Relaxed point defects in Zn2LiF5 (Cmcm)

Each is one defect in a periodic cell, named by the atoms that it adds and removes. Nearby atoms may have rearranged, and its site needn't be the most stable one. Unless it was free, the lattice is the bulk crystal's, which may come from another functional.

In in place of one Zn atom (F50InLi10Zn19, charge +1), loosely relaxed in r2SCAN:
80
Lattice="0 -9.9612 0 0 0 9.9787 -9.7423 -4.9806 0" pbc="T T T"
F -7.738 -13.2 0.391
F -9.708 -8.153 0.597
F -5.928 -8.113 0.564
Zn -7.807 -8.696 0.725
Zn -3.993 -8.589 0.704
In -0.012 -8.599 0.685
Zn -5.775 -3.659 0.671
Zn -1.94 -3.573 0.714
F -3.885 -3.088 0.745
F -2.008 -8.17 0.94
F -7.778 -10.625 1.126
F -9.59 -5.618 1.142
F -5.992 -5.545 1.139
F -1.96 -5.511 1.098
F -4.053 -10.481 1.167
F -9.476 -12.68 2.527
F -5.954 -12.708 2.478
Li -3.941 -11.797 2.493
F -7.801 -7.743 2.508
F -4.058 -7.613 2.493
Li -5.952 -6.818 2.506
Li -2.273 -6.734 2.474
F -1.874 -2.643 2.493
Li -7.663 -11.767 2.582
Li -9.691 -6.894 2.554
F -3.96 -10.471 3.809
F -9.689 -5.486 3.801
F -5.918 -5.523 3.836
F -1.984 -5.459 3.765
F -7.767 -10.495 3.87
F -1.941 -8.065 4.171
Zn -3.909 -8.582 4.293
Zn -5.847 -3.632 4.335
Zn -1.971 -3.572 4.287
F -3.93 -3.089 4.257
Zn -7.797 -8.605 4.381
Zn -0.003 -8.588 4.369
F -9.73 -8.095 4.362
F -5.871 -8.114 4.412
F -7.782 -13.1 4.504
F -1.97 -1.848 5.534
F -0.045 -6.852 5.616
F -3.876 -6.847 5.559
Zn -1.968 -6.324 5.595
Zn -0.01 -1.386 5.643
F -5.828 -11.841 5.724
Zn -7.791 -11.35 5.708
Zn -3.906 -11.306 5.651
F -7.804 -6.853 5.727
Zn -5.841 -6.368 5.674
F -3.818 -9.415 6.136
F -1.991 -4.444 6.113
F -7.808 -9.462 6.209
F -0.097 -9.463 6.166
F -5.749 -4.476 6.168
Li -0.072 -8.103 7.411
Li -1.98 -3.119 7.393
F -0.126 -2.343 7.434
F -7.919 -12.289 7.497
Li -7.757 -8.108 7.501
Li -3.887 -8.135 7.465
F -5.747 -7.309 7.476
F -1.972 -7.208 7.48
Li -5.652 -3.173 7.49
F -3.797 -2.257 7.486
F -0.175 -9.484 8.785
F -7.833 -9.437 8.836
F -3.809 -9.396 8.839
F -5.607 -4.48 8.821
F -1.982 -4.322 8.807
F -7.808 -6.81 9.148
F -5.806 -11.858 9.242
Zn -7.739 -11.336 9.22
Zn -2.02 -6.209 9.201
Zn -0.001 -1.496 9.223
Zn -3.883 -11.3 9.303
Zn -5.857 -6.37 9.268
F -0.08 -6.854 9.396
F -3.877 -6.85 9.446
F -1.943 -1.771 9.5

In in place of one Zn atom (F50InLi10Zn19, charge -1), relaxed in r2SCAN:
80
Lattice="0 -9.9612 0 0 0 9.9787 -9.7423 -4.9806 0" pbc="T T T"
F -0.036 -3.537 0.018
F -7.835 -13.039 0.552
Zn -7.894 -8.574 0.602
F -5.982 -7.986 0.606
F -2.084 -7.94 0.564
Zn -3.993 -8.462 0.661
Zn -5.897 -3.564 0.658
Zn -1.975 -3.574 0.667
F -3.945 -3.056 0.886
F -9.007 -6.357 1.025
F -7.898 -10.462 1.148
F -6.012 -5.46 1.128
F -4.053 -10.376 1.174
In -0.13 -9.138 1.232
F -1.848 -5.45 1.159
Li -5.965 -6.81 2.436
F -1.59 -2.742 2.443
F -6.035 -12.624 2.515
Li -7.829 -11.68 2.491
Li -4.213 -11.724 2.477
F -4.085 -7.608 2.485
Li -1.696 -6.681 2.518
F -7.794 -7.938 2.569
Li -9.532 -6.997 2.683
F -9.607 -12.118 2.925
F -4.074 -10.42 3.806
F -6.032 -5.519 3.806
F -1.976 -5.446 3.83
F -7.533 -10.586 3.932
F -9.488 -5.554 3.883
F -3.921 -3.074 4.09
Zn -9.739 -13.557 4.314
Zn -3.907 -8.514 4.264
F -1.951 -8.086 4.268
Zn -5.837 -3.619 4.3
Zn -1.959 -3.547 4.26
Zn -7.773 -8.709 4.41
F -9.692 -8.154 4.471
F -5.884 -8.105 4.46
F -7.773 -13.214 4.626
F -1.998 -1.752 5.335
F -3.891 -6.753 5.447
Zn -3.895 -11.242 5.642
Zn -5.854 -6.341 5.649
F -5.769 -11.861 5.702
Zn -7.793 -11.443 5.746
Zn -1.952 -6.307 5.657
Zn -0.001 -1.375 5.704
F -7.793 -6.886 5.832
F -0.034 -6.823 5.765
F -3.819 -9.352 6.121
F -5.627 -4.457 6.131
F -2.068 -4.383 6.111
F -7.834 -9.532 6.23
F -0.158 -9.427 6.169
F -5.654 -7.305 7.411
F -2.128 -7.234 7.447
F -0.404 -2.31 7.392
F -7.694 -12.379 7.505
Li -7.415 -8.244 7.474
Li -3.868 -8.087 7.476
Li -2.112 -3.204 7.494
Li -5.809 -3.117 7.458
F -3.772 -2.162 7.484
Li -0.1 -8.166 7.61
F -7.445 -9.528 8.81
F -3.955 -9.363 8.812
F -7.759 -6.913 8.814
F -5.799 -4.412 8.786
F -2.362 -4.422 8.829
F -0.079 -9.569 8.914
F -0.053 -6.681 8.952
Zn -9.718 -6.524 9.153
Zn -5.916 -6.301 9.239
F -5.799 -11.832 9.327
Zn -7.863 -11.384 9.303
Zn -3.909 -11.245 9.333
Zn -1.973 -6.309 9.291
F -3.99 -6.727 9.387
F -1.989 -1.771 9.578

In in place of one Zn atom (F50InLi10Zn19, atomic moments summing to 0.7 μB), loosely relaxed in r2SCAN:
80
Lattice="0 -9.9612 0 0 0 9.9787 -9.7423 -4.9806 0" pbc="T T T"
F -9.717 -8.407 0.235
F -7.756 -13.159 0.464
F -5.939 -8.059 0.613
Zn -7.817 -8.684 0.65
Zn -3.996 -8.531 0.707
F -2.072 -8.005 0.733
Zn -5.804 -3.622 0.663
Zn -1.949 -3.596 0.689
F -3.907 -3.083 0.846
In -0.037 -8.847 0.91
F -7.814 -10.58 1.137
F -9.3 -5.999 1.064
F -5.987 -5.513 1.129
F -4.042 -10.438 1.175
F -1.892 -5.484 1.166
F -5.998 -12.649 2.494
Li -4.131 -11.76 2.501
F -7.843 -7.831 2.499
F -4.054 -7.592 2.508
Li -5.943 -6.808 2.473
Li -1.918 -6.755 2.523
F -1.689 -2.704 2.458
Li -7.763 -11.744 2.55
Li -9.629 -6.913 2.635
F -9.629 -12.38 2.693
F -4.069 -10.422 3.816
F -9.627 -5.456 3.805
F -6.01 -5.506 3.817
F -1.889 -5.454 3.827
F -7.702 -10.522 3.889
F -3.925 -3.074 4.143
F -1.963 -8.06 4.242
Zn -3.924 -8.522 4.291
Zn -5.842 -3.612 4.313
Zn -1.965 -3.552 4.265
Zn -7.798 -8.636 4.376
Zn -0.013 -8.534 4.367
F -9.706 -8.08 4.417
F -5.901 -8.077 4.42
F -7.782 -13.119 4.528
F -1.996 -1.76 5.386
F -3.895 -6.764 5.509
F -5.799 -11.831 5.706
Zn -7.786 -11.382 5.721
Zn -3.902 -11.246 5.651
F -0.037 -6.821 5.728
Zn -5.862 -6.329 5.662
Zn -1.966 -6.292 5.661
Zn -0.019 -1.355 5.658
F -7.811 -6.842 5.805
F -3.832 -9.351 6.138
F -5.703 -4.441 6.143
F -2.076 -4.381 6.109
F -7.807 -9.481 6.199
F -0.127 -9.425 6.168
F -5.705 -7.303 7.437
F -0.298 -2.341 7.381
F -7.781 -12.351 7.488
Li -7.524 -8.188 7.485
Li -3.867 -8.087 7.501
Li -0.09 -8.145 7.538
F -2.035 -7.221 7.479
Li -2.066 -3.174 7.48
Li -5.775 -3.122 7.477
F -3.781 -2.192 7.475
F -0.117 -9.571 8.832
F -7.571 -9.528 8.792
F -3.873 -9.377 8.837
F -5.701 -4.447 8.791
F -2.183 -4.431 8.818
F -7.765 -6.917 8.99
Zn -9.729 -6.556 9.162
F -5.79 -11.856 9.283
Zn -7.802 -11.404 9.266
Zn -3.89 -11.272 9.318
F -0.047 -6.91 9.27
Zn -5.88 -6.335 9.252
Zn -1.979 -6.32 9.312
F -3.939 -6.794 9.393
F -1.975 -1.812 9.535

In in place of one Zn atom (F50InLi10Zn19, charge +1), loosely relaxed in HSE06:
80
Lattice="0 -9.9612 0 0 0 9.9787 -9.7423 -4.9806 0" pbc="T T T"
F -7.746 -13.22 0.341
F -5.928 -8.129 0.526
F -9.7 -8.142 0.601
Zn -7.809 -8.708 0.735
Zn -3.989 -8.589 0.707
In -0.017 -8.598 0.696
Zn -5.781 -3.666 0.67
Zn -1.94 -3.563 0.73
F -3.895 -3.095 0.765
F -2.006 -8.219 1.009
F -7.77 -10.639 1.124
F -9.549 -5.597 1.145
F -5.994 -5.556 1.138
F -1.986 -5.51 1.101
F -4.102 -10.482 1.163
F -9.437 -12.683 2.514
F -5.976 -12.717 2.476
Li -3.961 -11.777 2.492
F -7.778 -7.74 2.508
F -4.085 -7.599 2.491
Li -5.954 -6.792 2.506
Li -2.309 -6.716 2.482
F -1.867 -2.605 2.493
Li -7.649 -11.753 2.576
Li -9.675 -6.867 2.558
F -3.99 -10.468 3.805
F -9.676 -5.484 3.798
F -5.942 -5.541 3.841
F -1.989 -5.445 3.753
F -7.736 -10.51 3.866
F -1.946 -8.067 4.136
F -3.938 -3.089 4.246
Zn -3.909 -8.576 4.29
F -9.718 -8.088 4.343
Zn -5.849 -3.647 4.335
Zn -1.963 -3.555 4.28
Zn -7.796 -8.617 4.379
Zn -0.007 -8.582 4.351
F -5.871 -8.129 4.45
F -7.777 -13.119 4.506
F -3.864 -6.836 5.537
F -1.972 -1.83 5.512
F -0.048 -6.848 5.584
Zn -1.957 -6.31 5.589
Zn -0.006 -1.384 5.647
Zn -7.791 -11.369 5.712
Zn -3.907 -11.302 5.651
Zn -5.837 -6.381 5.693
F -5.824 -11.841 5.769
F -7.803 -6.853 5.764
F -3.781 -9.409 6.137
F -1.986 -4.428 6.115
F -7.828 -9.474 6.21
F -0.122 -9.452 6.16
F -5.728 -4.485 6.171
Li -0.098 -8.13 7.409
Li -1.98 -3.121 7.393
F -0.163 -2.326 7.44
F -7.978 -12.304 7.502
Li -3.862 -8.164 7.473
Li -7.756 -8.133 7.495
F -5.71 -7.336 7.481
F -1.96 -7.204 7.474
Li -5.612 -3.199 7.488
F -3.776 -2.262 7.487
F -0.216 -9.473 8.8
F -7.839 -9.438 8.835
F -3.764 -9.397 8.84
F -5.594 -4.491 8.816
F -1.972 -4.294 8.808
F -7.806 -6.79 9.095
F -5.808 -11.857 9.212
Zn -7.749 -11.341 9.209
Zn -2.021 -6.178 9.182
Zn -0.001 -1.492 9.229
Zn -3.886 -11.302 9.298
Zn -5.852 -6.385 9.262
F -3.86 -6.852 9.46
F -0.105 -6.85 9.45
F -1.949 -1.751 9.546

In in place of one Zn atom (F50InLi10Zn19, atomic moments summing to 0.8 μB), loosely relaxed in HSE06:
80
Lattice="0 -9.9612 0 0 0 9.9787 -9.7423 -4.9806 0" pbc="T T T"
F -9.715 -8.4 0.258
F -7.765 -13.164 0.485
F -5.938 -8.059 0.611
Zn -7.812 -8.698 0.652
Zn -3.993 -8.529 0.699
F -2.068 -8.014 0.731
Zn -5.808 -3.622 0.667
Zn -1.955 -3.585 0.694
In -0.044 -8.855 0.933
F -3.911 -3.084 0.863
F -7.804 -10.592 1.141
F -9.295 -5.994 1.08
F -5.989 -5.517 1.131
F -4.043 -10.436 1.174
F -1.908 -5.481 1.171
F -6.007 -12.635 2.491
Li -4.143 -11.743 2.497
F -7.835 -7.824 2.496
F -4.055 -7.587 2.5
Li -5.941 -6.798 2.471
Li -1.912 -6.742 2.522
F -1.685 -2.676 2.456
Li -7.773 -11.734 2.553
Li -9.62 -6.905 2.641
F -9.626 -12.375 2.694
F -4.076 -10.423 3.813
F -9.63 -5.458 3.807
F -6.008 -5.514 3.815
F -1.906 -5.455 3.825
F -7.692 -10.528 3.888
F -3.929 -3.083 4.115
F -1.962 -8.071 4.234
Zn -3.923 -8.518 4.285
Zn -5.842 -3.617 4.303
Zn -1.967 -3.546 4.253
Zn -7.798 -8.639 4.37
Zn -0.013 -8.538 4.366
F -9.703 -8.076 4.418
F -5.898 -8.078 4.424
F -7.781 -13.123 4.526
F -1.998 -1.756 5.366
F -3.891 -6.758 5.492
F -5.795 -11.831 5.709
Zn -7.783 -11.382 5.729
Zn -3.9 -11.246 5.652
F -0.036 -6.815 5.713
Zn -5.858 -6.336 5.667
Zn -1.963 -6.282 5.669
Zn -0.02 -1.357 5.665
F -7.809 -6.83 5.806
F -3.831 -9.351 6.136
F -5.697 -4.443 6.141
F -2.066 -4.371 6.107
F -7.81 -9.474 6.198
F -0.123 -9.424 6.177
F -5.693 -7.321 7.439
F -0.306 -2.345 7.389
F -7.784 -12.369 7.488
Li -7.518 -8.196 7.488
Li -0.093 -8.153 7.544
Li -3.861 -8.101 7.497
F -2.039 -7.233 7.478
Li -2.067 -3.187 7.479
Li -5.777 -3.137 7.476
F -3.781 -2.209 7.474
F -0.129 -9.561 8.844
F -7.57 -9.531 8.792
F -3.871 -9.379 8.829
F -5.711 -4.447 8.792
F -2.183 -4.426 8.821
F -7.765 -6.909 8.975
Zn -9.726 -6.548 9.167
Zn -5.874 -6.34 9.248
F -5.793 -11.859 9.288
Zn -7.807 -11.414 9.266
Zn -3.893 -11.274 9.313
F -0.044 -6.894 9.252
Zn -1.972 -6.318 9.314
F -3.935 -6.794 9.402
F -1.978 -1.806 9.526

In in place of one Zn atom (F50InLi10Zn19, charge -1), relaxed in HSE06:
80
Lattice="0 -9.9612 0 0 0 9.9787 -9.7423 -4.9806 0" pbc="T T T"
F -7.834 -13.049 0.535
Zn -7.894 -8.586 0.618
F -5.993 -7.983 0.595
F -2.084 -7.934 0.587
Zn -4.001 -8.456 0.672
Zn -5.892 -3.561 0.657
Zn -1.974 -3.568 0.665
F -3.941 -3.056 0.894
F -9 -6.382 1.018
F -6.013 -5.454 1.125
F -7.925 -10.473 1.15
F -4.075 -10.373 1.174
In -0.14 -9.153 1.242
F -1.824 -5.442 1.159
Li -5.971 -6.786 2.426
F -1.568 -2.727 2.434
F -6.047 -12.611 2.517
Li -7.838 -11.67 2.495
Li -4.241 -11.706 2.476
F -4.127 -7.599 2.49
Li -1.653 -6.657 2.51
F -7.779 -7.924 2.574
Li -9.516 -6.978 2.685
F -9.597 -12.126 2.929
F -4.088 -10.425 3.811
F -6.046 -5.531 3.809
F -1.956 -5.448 3.829
F -7.547 -10.587 3.938
F -9.49 -5.545 3.878
F -3.925 -3.09 4.075
F -1.95 -8.104 4.245
Zn -1.963 -3.545 4.233
Zn -9.741 -13.556 4.321
Zn -3.911 -8.513 4.252
Zn -5.837 -3.632 4.288
Zn -7.771 -8.713 4.415
F -9.684 -8.153 4.462
F -5.89 -8.117 4.509
F -7.771 -13.217 4.65
F -1.994 -1.739 5.284
F -3.885 -6.744 5.426
Zn -3.888 -11.235 5.644
F -5.761 -11.861 5.714
Zn -5.854 -6.346 5.655
Zn -1.959 -6.298 5.662
Zn -0.007 -1.373 5.701
Zn -7.783 -11.446 5.754
F -0.038 -6.815 5.77
F -7.806 -6.872 5.857
F -3.811 -9.349 6.12
F -5.622 -4.462 6.124
F -2.056 -4.372 6.097
F -7.831 -9.534 6.237
F -0.168 -9.427 6.169
F -5.638 -7.322 7.419
F -2.141 -7.236 7.449
F -0.44 -2.313 7.383
F -7.688 -12.392 7.508
Li -7.398 -8.259 7.488
Li -3.863 -8.102 7.479
Li -2.119 -3.233 7.491
Li -5.814 -3.136 7.451
F -3.75 -2.165 7.485
Li -0.103 -8.181 7.616
F -7.439 -9.532 8.823
F -3.925 -9.357 8.819
F -7.76 -6.902 8.791
F -5.8 -4.407 8.781
F -2.372 -4.422 8.834
F -0.09 -9.575 8.9
F -0.055 -6.68 8.936
Zn -9.715 -6.53 9.14
Zn -5.914 -6.297 9.236
F -5.795 -11.829 9.337
Zn -7.863 -11.389 9.3
Zn -3.905 -11.237 9.335
Zn -1.975 -6.311 9.297
F -3.987 -6.722 9.409
F -1.982 -1.752 9.612
F -0.031 -3.545 9.969
